Relaxed structures from a DFT study of the fcc Ir(111) / 12.1 C atoms per nm² / fcc Ir(111) junction

They can include metastable forms and reference structures, such as a clean host or a free molecule. Learned potentials proposed many of the starting structures, and made any amorphous part.

The stack (C7Ir90), relaxed in r2SCAN under constraints:
97
Lattice="8.1564 0 0 -4.0782 7.0637 0 0 0 35" pbc="T T F"
Ir 0 1.57 6.5
Ir 2.719 1.57 6.5
Ir 5.438 1.57 6.5
Ir -1.359 3.924 6.5
Ir 1.359 3.924 6.5
Ir 4.078 3.924 6.5
Ir -2.719 6.279 6.5
Ir 0 6.279 6.5
Ir 2.719 6.279 6.5
Ir 1.359 0.785 8.72
Ir 4.078 0.785 8.72
Ir 6.797 0.785 8.72
Ir 0 3.139 8.72
Ir 2.719 3.139 8.72
Ir 5.438 3.139 8.72
Ir -1.359 5.494 8.72
Ir 1.359 5.494 8.72
Ir 4.078 5.494 8.72
Ir 0.002 0 10.914
Ir 2.714 0 10.914
Ir 5.436 0.002 10.926
Ir 1.358 2.349 10.914
Ir 4.08 2.355 10.905
Ir 6.792 2.354 10.906
Ir -0.005 4.706 10.926
Ir 2.72 4.706 10.926
Ir 5.435 4.704 10.906
Ir -0.001 1.569 13.106
Ir 2.721 1.569 13.105
Ir 1.359 3.916 13.112
Ir -2.718 6.276 13.106
Ir -0.006 6.28 13.111
Ir 2.723 6.28 13.11
Ir 5.438 1.571 13.156
Ir -1.364 3.92 13.157
Ir 4.081 3.922 13.155
Ir 4.092 0.801 15.442
Ir 6.787 0.802 15.444
Ir -0.022 3.135 15.444
Ir 2.743 3.137 15.442
Ir -1.371 5.473 15.443
Ir 1.361 5.491 15.421
Ir 4.092 5.472 15.443
Ir 1.363 0.783 15.469
Ir 5.437 3.136 15.547
C -0.052 1.597 16.746
C 2.777 1.599 16.746
C 1.362 3.903 16.72
C -2.718 6.213 16.746
C -0.013 6.285 16.72
C 2.736 6.284 16.72
C 5.441 3.135 17.521
Ir 5.44 1.506 18.683
Ir 0.009 1.559 18.68
Ir 2.715 1.56 18.679
Ir -1.304 3.948 18.682
Ir 1.363 3.905 18.663
Ir 4.031 3.946 18.684
Ir -2.717 6.28 18.68
Ir -0.009 6.28 18.663
Ir 2.736 6.281 18.663
Ir 1.367 0.78 20.945
Ir 4.084 0.78 20.932
Ir 6.803 0.781 20.932
Ir 0.005 3.134 20.932
Ir 2.725 3.133 20.932
Ir 5.444 3.134 20.926
Ir -1.354 5.487 20.932
Ir 4.085 5.488 20.932
Ir 1.368 5.49 20.95
Ir 1.365 2.352 23.143
Ir -1.35 7.055 23.143
Ir 4.078 7.054 23.143
Ir 4.092 2.353 23.15
Ir 6.796 2.353 23.151
Ir 0.009 4.704 23.158
Ir 2.723 4.703 23.157
Ir 5.444 4.694 23.151
Ir 1.364 7.056 23.157
Ir 0.004 1.562 25.35
Ir 2.723 1.562 25.35
Ir 5.442 1.562 25.35
Ir -1.355 3.917 25.35
Ir 1.363 3.917 25.35
Ir 4.082 3.917 25.35
Ir -2.715 6.271 25.35
Ir 0.004 6.271 25.35
Ir 2.723 6.271 25.35
Ir 1.363 0.777 27.57
Ir 4.082 0.777 27.57
Ir 6.801 0.777 27.57
Ir 0.004 3.132 27.57
Ir 2.723 3.132 27.57
Ir 5.442 3.132 27.57
Ir -1.355 5.486 27.57
Ir 1.363 5.486 27.57
Ir 4.082 5.486 27.57

The stack (C7Ir90), relaxed in r2SCAN under constraints:
97
Lattice="8.1564 0 0 -4.0782 7.0637 0 0 0 35" pbc="T T F"
Ir 0 1.57 6.5
Ir 2.719 1.57 6.5
Ir 5.438 1.57 6.5
Ir -1.359 3.924 6.5
Ir 1.359 3.924 6.5
Ir 4.078 3.924 6.5
Ir -2.719 6.279 6.5
Ir 0 6.279 6.5
Ir 2.719 6.279 6.5
Ir 1.359 0.785 8.72
Ir 4.078 0.785 8.72
Ir 6.797 0.785 8.72
Ir 0 3.139 8.72
Ir 2.719 3.139 8.72
Ir 5.438 3.139 8.72
Ir -1.359 5.494 8.72
Ir 1.359 5.494 8.72
Ir 4.078 5.494 8.72
Ir 2.722 0.002 10.926
Ir 5.436 0 10.912
Ir 8.151 0.001 10.925
Ir 1.356 2.362 10.919
Ir 4.078 2.353 10.912
Ir 6.792 2.351 10.912
Ir 0.005 4.703 10.918
Ir 2.708 4.703 10.919
Ir 5.436 4.703 10.926
Ir -0.004 1.569 13.137
Ir 2.714 1.568 13.137
Ir 5.431 1.566 13.119
Ir -1.362 3.922 13.137
Ir 1.355 3.922 13.143
Ir 4.074 3.923 13.137
Ir -2.724 6.276 13.124
Ir -0.004 6.275 13.137
Ir 2.715 6.276 13.137
Ir 1.357 0.776 15.387
Ir 4.06 0.775 15.405
Ir 6.806 0.776 15.405
Ir -0.056 3.107 15.386
Ir 2.766 3.11 15.385
Ir 5.434 3.152 15.405
Ir -1.368 5.497 15.387
Ir 1.358 5.55 15.385
Ir 4.082 5.496 15.388
C 1.354 3.921 16.547
C 1.353 0.844 17.321
C 4.057 0.773 17.348
C 6.805 0.772 17.348
C 5.43 3.153 17.348
C -1.312 5.46 17.321
C 4.015 5.458 17.322
Ir 1.353 3.921 18.52
Ir 0.005 1.584 18.624
Ir 2.7 1.585 18.623
Ir 5.43 1.566 18.647
Ir -1.344 3.922 18.623
Ir 4.048 3.919 18.624
Ir -2.728 6.274 18.598
Ir 0.004 6.255 18.623
Ir 2.699 6.255 18.624
Ir -0.004 3.137 20.91
Ir 2.707 3.135 20.911
Ir 1.35 5.486 20.911
Ir 1.35 0.781 20.96
Ir 4.064 0.777 20.956
Ir 6.794 0.777 20.955
Ir 5.429 3.141 20.955
Ir -1.368 5.488 20.96
Ir 4.067 5.488 20.962
Ir 4.067 2.351 23.14
Ir 6.791 2.351 23.14
Ir 1.351 7.055 23.14
Ir 1.352 2.353 23.16
Ir -0.005 4.703 23.16
Ir 2.706 4.702 23.161
Ir 5.429 4.708 23.152
Ir -1.372 7.057 23.152
Ir 4.073 7.056 23.152
Ir -0.011 1.563 25.346
Ir 2.707 1.563 25.346
Ir 5.426 1.563 25.346
Ir -1.371 3.918 25.346
Ir 1.348 3.918 25.346
Ir 4.067 3.918 25.346
Ir -2.73 6.272 25.346
Ir -0.011 6.272 25.346
Ir 2.707 6.272 25.346
Ir 1.348 0.778 27.566
Ir 4.067 0.778 27.566
Ir 6.786 0.778 27.566
Ir -0.011 3.133 27.566
Ir 2.707 3.133 27.566
Ir 5.426 3.133 27.566
Ir -1.371 5.487 27.566
Ir 1.348 5.487 27.566
Ir 4.067 5.487 27.566

The stack (C7Ir90), relaxed in r2SCAN under constraints:
97
Lattice="8.1564 0 0 -4.0782 7.0637 0 0 0 35" pbc="T T F"
Ir 0 1.57 6.5
Ir 2.719 1.57 6.5
Ir 5.438 1.57 6.5
Ir -1.359 3.924 6.5
Ir 1.359 3.924 6.5
Ir 4.078 3.924 6.5
Ir -2.719 6.279 6.5
Ir 0 6.279 6.5
Ir 2.719 6.279 6.5
Ir 1.359 0.785 8.72
Ir 4.078 0.785 8.72
Ir 6.797 0.785 8.72
Ir 0 3.139 8.72
Ir 2.719 3.139 8.72
Ir 5.438 3.139 8.72
Ir -1.359 5.494 8.72
Ir 1.359 5.494 8.72
Ir 4.078 5.494 8.72
Ir 0.002 0.001 10.913
Ir 2.712 0.001 10.914
Ir 1.357 2.348 10.914
Ir 4.079 2.355 10.904
Ir 6.791 2.354 10.905
Ir -0.002 4.708 10.927
Ir 2.716 4.707 10.926
Ir 5.434 4.704 10.905
Ir 1.357 7.063 10.926
Ir -0.003 1.569 13.108
Ir 2.718 1.569 13.108
Ir 1.357 3.916 13.112
Ir -2.721 6.277 13.108
Ir -0.009 6.281 13.112
Ir 2.722 6.281 13.11
Ir 5.436 1.568 13.151
Ir -1.363 3.922 13.152
Ir 4.076 3.924 13.151
Ir 5.435 3.138 15.436
Ir 1.356 5.492 15.431
Ir 1.358 0.784 15.456
Ir 4.091 0.8 15.458
Ir 6.781 0.8 15.454
Ir -0.024 3.14 15.451
Ir 2.739 3.143 15.458
Ir -1.37 5.473 15.451
Ir 4.083 5.473 15.454
C -0.046 1.593 16.739
C 2.758 1.592 16.741
C 1.354 3.904 16.73
C -2.721 6.227 16.739
C -0.02 6.284 16.73
C 2.731 6.286 16.73
C 5.441 3.142 17.41
Ir 5.437 1.546 18.613
Ir -1.341 3.935 18.621
Ir 4.058 3.936 18.614
Ir 0.007 1.565 18.67
Ir 2.711 1.565 18.673
Ir 1.359 3.926 18.682
Ir -2.72 6.287 18.67
Ir 0.001 6.278 18.682
Ir 2.717 6.278 18.682
Ir 8.155 -0.001 20.92
Ir 1.358 2.355 20.92
Ir 4.081 2.356 20.899
Ir 6.794 2.356 20.9
Ir 0.013 4.717 20.934
Ir 2.708 4.715 20.932
Ir 5.438 4.705 20.9
Ir -1.359 7.061 20.92
Ir 1.359 7.052 20.932
Ir 1.361 0.786 23.141
Ir 4.08 0.797 23.124
Ir 6.799 0.797 23.124
Ir -0.01 3.134 23.125
Ir 2.73 3.135 23.124
Ir 5.437 3.139 23.141
Ir -1.368 5.488 23.125
Ir 4.09 5.489 23.124
Ir 1.361 5.495 23.158
Ir 0.003 1.571 25.331
Ir 2.722 1.571 25.331
Ir 5.441 1.571 25.331
Ir -1.356 3.926 25.331
Ir 1.363 3.926 25.331
Ir 4.081 3.926 25.331
Ir -2.716 6.28 25.331
Ir 0.003 6.28 25.331
Ir 2.722 6.28 25.331
Ir 0.003 0.002 27.551
Ir 2.722 0.002 27.551
Ir 5.441 0.002 27.551
Ir -1.356 2.356 27.551
Ir 1.363 2.356 27.551
Ir 4.081 2.356 27.551
Ir -2.716 4.711 27.551
Ir 0.003 4.711 27.551
Ir 2.722 4.711 27.551

The stack (C7Ir90), relaxed in r2SCAN under constraints:
97
Lattice="8.1564 0 0 -4.0782 7.0637 0 0 0 35" pbc="T T F"
Ir 0 1.57 6.5
Ir 2.719 1.57 6.5
Ir 5.438 1.57 6.5
Ir -1.359 3.924 6.5
Ir 1.359 3.924 6.5
Ir 4.078 3.924 6.5
Ir -2.719 6.279 6.5
Ir 0 6.279 6.5
Ir 2.719 6.279 6.5
Ir 1.359 0.785 8.72
Ir 4.078 0.785 8.72
Ir 6.797 0.785 8.72
Ir 0 3.139 8.72
Ir 2.719 3.139 8.72
Ir 5.438 3.139 8.72
Ir -1.359 5.494 8.72
Ir 1.359 5.494 8.72
Ir 4.078 5.494 8.72
Ir 2.72 0 10.921
Ir 5.434 0.002 10.92
Ir 1.361 2.355 10.92
Ir 4.075 2.352 10.92
Ir 6.79 2.353 10.921
Ir -0.001 4.707 10.899
Ir 2.719 4.705 10.92
Ir 5.433 4.703 10.921
Ir 4.077 7.062 10.906
Ir -0.003 1.572 13.137
Ir 2.702 1.559 13.129
Ir 5.448 1.56 13.13
Ir -1.36 3.923 13.118
Ir 1.358 3.923 13.118
Ir 4.076 3.938 13.13
Ir -2.717 6.274 13.137
Ir -0.001 6.277 13.118
Ir 2.716 6.276 13.135
Ir 1.334 0.769 15.417
Ir 4.077 0.828 15.41
Ir 6.822 0.769 15.419
Ir -0.001 3.113 15.413
Ir 2.755 3.116 15.41
Ir 5.398 3.116 15.414
Ir -1.382 5.505 15.414
Ir 1.385 5.508 15.412
Ir 4.078 5.521 15.419
C -1.393 3.903 16.664
C 1.394 3.904 16.661
C 0.001 6.318 16.661
C 4.09 2.345 17.015
C 1.396 0.803 17.366
C 6.764 0.803 17.368
C 4.079 5.453 17.368
Ir 0.004 1.593 18.616
Ir 2.761 1.591 18.615
Ir 5.403 1.591 18.621
Ir -1.331 3.937 18.612
Ir 1.339 3.937 18.61
Ir 4.083 3.879 18.619
Ir 0.004 6.248 18.611
Ir -2.693 6.265 18.615
Ir 2.696 6.263 18.618
Ir 1.364 0.782 20.912
Ir 4.085 0.768 20.9
Ir 6.803 0.782 20.912
Ir 0.007 3.133 20.893
Ir 2.712 3.146 20.899
Ir 5.458 3.146 20.9
Ir -1.357 5.495 20.893
Ir 1.366 5.493 20.894
Ir 4.084 5.492 20.912
Ir 2.727 0.002 23.109
Ir 5.442 0.001 23.109
Ir -1.356 2.35 23.109
Ir 1.371 2.352 23.109
Ir 4.085 2.353 23.11
Ir -2.716 4.705 23.109
Ir 0.005 4.706 23.124
Ir 2.726 4.703 23.109
Ir -4.071 7.061 23.13
Ir 0.004 1.566 25.31
Ir 2.723 1.566 25.31
Ir 5.442 1.566 25.31
Ir -1.355 3.92 25.31
Ir 1.363 3.92 25.31
Ir 4.082 3.92 25.31
Ir -2.715 6.275 25.31
Ir 0.004 6.275 25.31
Ir 2.723 6.275 25.31
Ir 1.363 0.781 27.53
Ir 4.082 0.781 27.53
Ir 6.801 0.781 27.53
Ir 0.004 3.136 27.53
Ir 2.723 3.136 27.53
Ir 5.442 3.136 27.53
Ir -1.355 5.49 27.53
Ir 1.363 5.49 27.53
Ir 4.082 5.49 27.53

The stack (C7Ir90), relaxed in r2SCAN under constraints:
97
Lattice="8.1564 0 0 -4.0782 7.0637 0 0 0 35" pbc="T T F"
Ir 0 1.57 6.5
Ir 2.719 1.57 6.5
Ir 5.438 1.57 6.5
Ir -1.359 3.924 6.5
Ir 1.359 3.924 6.5
Ir 4.078 3.924 6.5
Ir -2.719 6.279 6.5
Ir 0 6.279 6.5
Ir 2.719 6.279 6.5
Ir 1.359 0.785 8.72
Ir 4.078 0.785 8.72
Ir 6.797 0.785 8.72
Ir 0 3.139 8.72
Ir 2.719 3.139 8.72
Ir 5.438 3.139 8.72
Ir -1.359 5.494 8.72
Ir 1.359 5.494 8.72
Ir 4.078 5.494 8.72
Ir -1.356 2.349 10.918
Ir 1.353 2.348 10.918
Ir 4.076 2.338 10.921
Ir -0.001 4.708 10.903
Ir 2.718 4.707 10.924
Ir 5.436 4.708 10.924
Ir -1.365 7.057 10.915
Ir 1.36 7.058 10.915
Ir 4.076 7.057 10.918
Ir -0.001 1.584 13.135
Ir 2.716 1.563 13.101
Ir 5.439 1.564 13.101
Ir -1.359 3.927 13.141
Ir 1.359 3.925 13.143
Ir 4.078 3.917 13.104
Ir -2.715 6.274 13.14
Ir -0.001 6.275 13.138
Ir 2.712 6.274 13.141
Ir 1.339 0.78 15.384
Ir 4.079 0.754 15.428
Ir 6.818 0.78 15.381
Ir 2.692 3.139 15.403
Ir 5.47 3.141 15.403
Ir 0.001 3.15 15.438
Ir -1.338 5.484 15.433
Ir 1.342 5.484 15.432
Ir 4.08 5.536 15.424
C 4.08 3.871 16.635
C 2.668 1.536 16.666
C 5.492 1.535 16.663
C 0.002 3.102 17.387
C -1.36 5.53 17.383
C 1.369 5.532 17.382
C 4.083 5.701 17.411
Ir 2.728 1.6 18.619
Ir 5.436 1.6 18.618
Ir -1.366 3.931 18.643
Ir 1.368 3.933 18.642
Ir 4.08 3.916 18.618
Ir 0.004 1.589 18.679
Ir -2.701 6.324 18.693
Ir 0.004 6.32 18.664
Ir 2.71 6.326 18.692
Ir 1.372 0.819 20.935
Ir 4.084 0.814 20.93
Ir 6.795 0.819 20.934
Ir 2.728 3.169 20.927
Ir 5.436 3.168 20.927
Ir 0.004 3.162 20.976
Ir -1.35 5.515 20.98
Ir 1.359 5.515 20.98
Ir 4.084 5.52 20.979
Ir 0.006 0.038 23.164
Ir 2.724 0.032 23.153
Ir 5.446 0.033 23.153
Ir -1.356 2.388 23.168
Ir 1.367 2.389 23.166
Ir 4.083 2.386 23.17
Ir -2.717 4.74 23.16
Ir 0.005 4.73 23.166
Ir 2.727 4.741 23.16
Ir 0.004 1.597 25.358
Ir 2.723 1.597 25.358
Ir 5.441 1.597 25.358
Ir -1.356 3.951 25.358
Ir 1.363 3.951 25.358
Ir 4.082 3.951 25.358
Ir -2.715 6.306 25.358
Ir 0.004 6.306 25.358
Ir 2.723 6.306 25.358
Ir 1.363 0.812 27.578
Ir 4.082 0.812 27.578
Ir 6.801 0.812 27.578
Ir 0.004 3.166 27.578
Ir 2.723 3.166 27.578
Ir 5.441 3.166 27.578
Ir -1.356 5.521 27.578
Ir 1.363 5.521 27.578
Ir 4.082 5.521 27.578

The stack (C7Ir90), relaxed in r2SCAN under constraints:
97
Lattice="8.1564 0 0 -4.0782 7.0637 0 0 0 35" pbc="T T F"
Ir 0 1.57 6.5
Ir 2.719 1.57 6.5
Ir 5.438 1.57 6.5
Ir -1.359 3.924 6.5
Ir 1.359 3.924 6.5
Ir 4.078 3.924 6.5
Ir -2.719 6.279 6.5
Ir 0 6.279 6.5
Ir 2.719 6.279 6.5
Ir 1.359 0.785 8.72
Ir 4.078 0.785 8.72
Ir 6.797 0.785 8.72
Ir 0 3.139 8.72
Ir 2.719 3.139 8.72
Ir 5.438 3.139 8.72
Ir -1.359 5.494 8.72
Ir 1.359 5.494 8.72
Ir 4.078 5.494 8.72
Ir 0.001 0.002 10.921
Ir 5.433 0.002 10.922
Ir 1.356 2.348 10.921
Ir 4.077 2.352 10.904
Ir 6.792 2.354 10.906
Ir -0.007 4.708 10.921
Ir 2.722 4.705 10.938
Ir 5.437 4.707 10.904
Ir -1.363 7.062 10.901
Ir -0.004 1.569 13.116
Ir 2.714 1.564 13.112
Ir 5.43 1.563 13.148
Ir -1.361 3.928 13.149
Ir 1.356 3.918 13.123
Ir 4.085 3.917 13.121
Ir -2.718 6.281 13.113
Ir -0.006 6.279 13.107
Ir 2.72 6.281 13.123
Ir 5.443 3.13 15.423
Ir 1.348 5.493 15.444
Ir 1.346 0.787 15.481
Ir 4.083 0.787 15.469
Ir 6.767 0.81 15.476
Ir -0.043 3.142 15.475
Ir 2.724 3.128 15.458
Ir -1.364 5.482 15.467
Ir 4.086 5.486 15.459
C -0.078 1.608 16.783
C 2.754 1.559 16.772
C 1.323 3.912 16.762
C 4.166 3.866 16.753
C -2.698 6.243 16.772
C -0.015 6.281 16.76
C 2.705 6.305 16.762
Ir -0.002 1.56 18.71
Ir 2.737 1.55 18.709
Ir 1.364 3.908 18.694
Ir 4.117 3.889 18.68
Ir -2.703 6.254 18.709
Ir 0.005 6.264 18.696
Ir 2.725 6.267 18.694
Ir 5.455 1.549 18.795
Ir -1.342 3.902 18.795
Ir 5.445 3.124 20.95
Ir 1.369 0.769 20.969
Ir 4.088 0.764 20.964
Ir 6.809 0.76 20.962
Ir 0.019 3.127 20.963
Ir 2.728 3.129 20.966
Ir -1.345 5.48 20.964
Ir 1.376 5.475 20.974
Ir 4.084 5.476 20.966
Ir -1.344 2.334 23.199
Ir 1.368 2.338 23.177
Ir 4.1 2.339 23.182
Ir 0.013 4.689 23.193
Ir 2.731 4.689 23.188
Ir 5.451 4.68 23.182
Ir -1.343 7.042 23.173
Ir 1.373 7.044 23.193
Ir 4.085 7.045 23.178
Ir 0.011 1.549 25.384
Ir 2.729 1.549 25.384
Ir 5.448 1.549 25.384
Ir -1.349 3.903 25.384
Ir 1.37 3.903 25.384
Ir 4.089 3.903 25.384
Ir -2.708 6.258 25.384
Ir 0.011 6.258 25.384
Ir 2.729 6.258 25.384
Ir 1.37 0.764 27.603
Ir 4.089 0.764 27.603
Ir 6.808 0.764 27.603
Ir 0.011 3.118 27.603
Ir 2.729 3.118 27.603
Ir 5.448 3.118 27.603
Ir -1.349 5.473 27.603
Ir 1.37 5.473 27.603
Ir 4.089 5.473 27.603

The stack (C7Ir90), relaxed in r2SCAN under constraints:
97
Lattice="8.1564 0 0 -4.0782 7.0637 0 0 0 35" pbc="T T F"
Ir 0 1.57 6.5
Ir 2.719 1.57 6.5
Ir 5.438 1.57 6.5
Ir -1.359 3.924 6.5
Ir 1.359 3.924 6.5
Ir 4.078 3.924 6.5
Ir -2.719 6.279 6.5
Ir 0 6.279 6.5
Ir 2.719 6.279 6.5
Ir 1.359 0.785 8.72
Ir 4.078 0.785 8.72
Ir 6.797 0.785 8.72
Ir 0 3.139 8.72
Ir 2.719 3.139 8.72
Ir 5.438 3.139 8.72
Ir -1.359 5.494 8.72
Ir 1.359 5.494 8.72
Ir 4.078 5.494 8.72
Ir 0.001 0.002 10.919
Ir 5.43 0.001 10.92
Ir 1.357 2.349 10.919
Ir 4.075 2.348 10.92
Ir 6.795 2.353 10.903
Ir -2.716 4.709 10.919
Ir -0.006 4.71 10.919
Ir 2.717 4.708 10.904
Ir -1.363 7.062 10.918
Ir -0.002 1.567 13.124
Ir 2.714 1.581 13.127
Ir 5.435 1.568 13.123
Ir -1.363 3.924 13.124
Ir 1.351 3.92 13.133
Ir 4.081 3.917 13.135
Ir -2.735 6.269 13.126
Ir 0.008 6.269 13.127
Ir 2.715 6.284 13.135
Ir 1.392 0.759 15.418
Ir 4.032 0.759 15.421
Ir 6.793 0.753 15.433
Ir 5.406 3.15 15.434
Ir 0.025 3.155 15.431
Ir 2.713 3.162 15.385
Ir -1.364 5.535 15.418
Ir 1.377 5.48 15.386
Ir 4.054 5.479 15.383
C 0.035 1.549 16.673
C 5.396 1.542 16.676
C -1.364 3.965 16.673
C 2.739 0.011 17.042
C 2.711 3.088 17.335
C 1.313 5.518 17.336
C 4.12 5.515 17.333
Ir 2.717 1.541 18.63
Ir -0.022 1.582 18.628
Ir 5.457 1.579 18.629
Ir -1.361 3.899 18.628
Ir 1.334 3.911 18.569
Ir 4.099 3.908 18.559
Ir -2.699 6.291 18.626
Ir -0.025 6.291 18.631
Ir 2.719 6.304 18.56
Ir 0.011 0.004 20.902
Ir 5.422 0.005 20.903
Ir 1.357 2.338 20.903
Ir 4.075 2.339 20.903
Ir 6.793 2.353 20.896
Ir -2.711 4.717 20.901
Ir -0.016 4.716 20.903
Ir 2.714 4.707 20.912
Ir -1.362 7.063 20.971
Ir 1.354 0.783 23.147
Ir 4.077 0.785 23.147
Ir 6.795 0.778 23.108
Ir 0.002 3.141 23.11
Ir 2.716 3.144 23.103
Ir 5.43 3.142 23.108
Ir -1.364 5.491 23.147
Ir 1.362 5.49 23.103
Ir 4.067 5.488 23.103
Ir -0.002 1.569 25.316
Ir 2.717 1.569 25.316
Ir 5.436 1.569 25.316
Ir -1.361 3.924 25.316
Ir 1.357 3.924 25.316
Ir 4.076 3.924 25.316
Ir -2.721 6.278 25.316
Ir -0.002 6.278 25.316
Ir 2.717 6.278 25.316
Ir 1.357 2.354 27.536
Ir 4.076 2.354 27.536
Ir 6.795 2.354 27.536
Ir -0.002 4.708 27.536
Ir 2.717 4.708 27.536
Ir 5.436 4.708 27.536
Ir -1.361 7.063 27.536
Ir 1.357 7.063 27.536
Ir 4.076 7.063 27.536

The stack (C7Ir90), relaxed in r2SCAN under constraints:
97
Lattice="8.1564 0 0 -4.0782 7.0637 0 0 0 35" pbc="T T F"
Ir 0 1.57 6.5
Ir 2.719 1.57 6.5
Ir 5.438 1.57 6.5
Ir -1.359 3.924 6.5
Ir 1.359 3.924 6.5
Ir 4.078 3.924 6.5
Ir -2.719 6.279 6.5
Ir 0 6.279 6.5
Ir 2.719 6.279 6.5
Ir 1.359 0.785 8.72
Ir 4.078 0.785 8.72
Ir 6.797 0.785 8.72
Ir 0 3.139 8.72
Ir 2.719 3.139 8.72
Ir 5.438 3.139 8.72
Ir -1.359 5.494 8.72
Ir 1.359 5.494 8.72
Ir 4.078 5.494 8.72
Ir 2.723 0.002 10.92
Ir 8.155 0 10.911
Ir 1.357 2.353 10.933
Ir 4.086 2.353 10.925
Ir 6.797 2.353 10.911
Ir -2.715 4.711 10.905
Ir 0.004 4.711 10.92
Ir 2.722 4.717 10.925
Ir 1.358 7.062 10.903
Ir -0.019 1.558 13.102
Ir 2.714 1.565 13.148
Ir -1.371 3.921 13.094
Ir 1.354 3.921 13.148
Ir 4.079 3.924 13.105
Ir -2.726 6.269 13.094
Ir -0.004 6.275 13.137
Ir 5.434 1.564 13.152
Ir 2.713 6.277 13.153
Ir 1.346 0.773 15.379
Ir -0.014 3.13 15.379
Ir 2.679 3.114 15.435
Ir 5.432 3.107 15.434
Ir -1.343 5.501 15.415
Ir 4.049 5.502 15.435
Ir 6.728 0.743 15.483
Ir 4.087 0.768 15.458
Ir 1.351 5.506 15.458
C -0.026 1.552 16.662
C -1.33 3.925 16.688
C 4.1 3.934 16.659
C -2.701 6.3 16.688
C 4.037 0.759 17.417
C 2.534 3.028 17.429
C 1.32 5.465 17.417
Ir -0.078 1.52 18.616
Ir 5.434 1.556 18.606
Ir -1.423 3.878 18.637
Ir 4.051 3.903 18.63
Ir -2.786 6.24 18.637
Ir 2.71 6.274 18.606
Ir 2.653 1.513 18.703
Ir 1.281 3.888 18.703
Ir -0.061 6.239 18.682
Ir 1.294 0.742 20.93
Ir 6.728 0.739 20.918
Ir -0.064 3.095 20.93
Ir 5.369 3.093 20.912
Ir 4.009 5.448 20.912
Ir -1.424 5.45 20.923
Ir 4.026 0.746 20.962
Ir 2.655 3.096 20.973
Ir 1.305 5.459 20.962
Ir 6.719 2.297 23.147
Ir -0.072 4.661 23.136
Ir 5.357 4.655 23.136
Ir -1.43 7.015 23.136
Ir 3.995 7.014 23.147
Ir 1.277 2.3 23.151
Ir 4.005 2.305 23.152
Ir 2.645 4.66 23.152
Ir 1.287 7.014 23.164
Ir -0.074 1.519 25.344
Ir 2.645 1.519 25.344
Ir 5.364 1.519 25.344
Ir -1.433 3.874 25.344
Ir 1.285 3.874 25.344
Ir 4.004 3.874 25.344
Ir -2.793 6.228 25.344
Ir -0.074 6.228 25.344
Ir 2.645 6.228 25.344
Ir 1.285 0.734 27.564
Ir 4.004 0.734 27.564
Ir 6.723 0.734 27.564
Ir -0.074 3.089 27.564
Ir 2.645 3.089 27.564
Ir 5.364 3.089 27.564
Ir -1.433 5.444 27.564
Ir 1.285 5.444 27.564
Ir 4.004 5.444 27.564

The stack (C7Ir90), relaxed in r2SCAN under constraints:
97
Lattice="8.1564 0 0 -4.0782 7.0637 0 0 0 35" pbc="T T F"
Ir 0 1.57 6.5
Ir 2.719 1.57 6.5
Ir 5.438 1.57 6.5
Ir -1.359 3.924 6.5
Ir 1.359 3.924 6.5
Ir 4.078 3.924 6.5
Ir -2.719 6.279 6.5
Ir 0 6.279 6.5
Ir 2.719 6.279 6.5
Ir 1.359 0.785 8.72
Ir 4.078 0.785 8.72
Ir 6.797 0.785 8.72
Ir 0 3.139 8.72
Ir 2.719 3.139 8.72
Ir 5.438 3.139 8.72
Ir -1.359 5.494 8.72
Ir 1.359 5.494 8.72
Ir 4.078 5.494 8.72
Ir 6.795 2.344 10.912
Ir 1.355 2.353 10.918
Ir 4.076 2.358 10.925
Ir 0 4.705 10.906
Ir 2.713 4.709 10.898
Ir 5.435 4.702 10.918
Ir -1.363 7.057 10.929
Ir 1.355 7.051 10.919
Ir 4.077 7.057 10.92
Ir -0.006 1.57 13.1
Ir 2.717 1.579 13.101
Ir 5.438 1.57 13.108
Ir -1.357 3.92 13.105
Ir 4.075 3.933 13.113
Ir 2.706 6.274 13.14
Ir 1.354 3.927 13.152
Ir -2.716 6.273 13.156
Ir -0.004 6.277 13.156
Ir 1.358 0.786 15.407
Ir 4.079 0.777 15.408
Ir 6.798 0.752 15.45
Ir 0.02 3.142 15.424
Ir 5.428 3.148 15.441
Ir 4.057 5.512 15.403
Ir 2.705 3.168 15.452
Ir -1.353 5.532 15.476
Ir 1.366 5.492 15.504
C 0.017 1.54 16.713
C 5.423 1.512 16.726
C 2.716 1.563 16.707
C -1.315 3.878 16.685
C 4.043 4.016 16.715
C 1.391 5.518 17.466
C -1.401 5.677 17.478
Ir 0.008 1.616 18.663
Ir 2.73 1.641 18.653
Ir 5.428 1.629 18.664
Ir -1.367 3.946 18.661
Ir 1.374 3.921 18.677
Ir 4.074 3.977 18.651
Ir 0.013 6.35 18.708
Ir 2.757 6.348 18.675
Ir -2.759 6.359 18.723
Ir 4.079 0.843 20.944
Ir 6.793 0.84 20.94
Ir -0.002 3.197 20.93
Ir 2.722 3.198 20.941
Ir 5.44 3.191 20.94
Ir 4.076 5.536 20.943
Ir 1.367 0.844 20.956
Ir 1.365 5.543 20.965
Ir -1.364 5.553 20.977
Ir -1.356 2.411 23.149
Ir 0.001 0.064 23.166
Ir 2.72 0.068 23.172
Ir 5.44 0.053 23.155
Ir 1.356 2.412 23.163
Ir 4.075 2.421 23.162
Ir -2.723 4.773 23.159
Ir 0 4.775 23.152
Ir 2.723 4.772 23.169
Ir -0.002 1.626 25.359
Ir 2.716 1.626 25.359
Ir 5.435 1.626 25.359
Ir -1.362 3.98 25.359
Ir 1.357 3.98 25.359
Ir 4.076 3.98 25.359
Ir -2.721 6.335 25.359
Ir -0.002 6.335 25.359
Ir 2.716 6.335 25.359
Ir 1.357 0.841 27.579
Ir 4.076 0.841 27.579
Ir 6.795 0.841 27.579
Ir -0.002 3.195 27.579
Ir 2.716 3.195 27.579
Ir 5.435 3.195 27.579
Ir -1.362 5.55 27.579
Ir 1.357 5.55 27.579
Ir 4.076 5.55 27.579
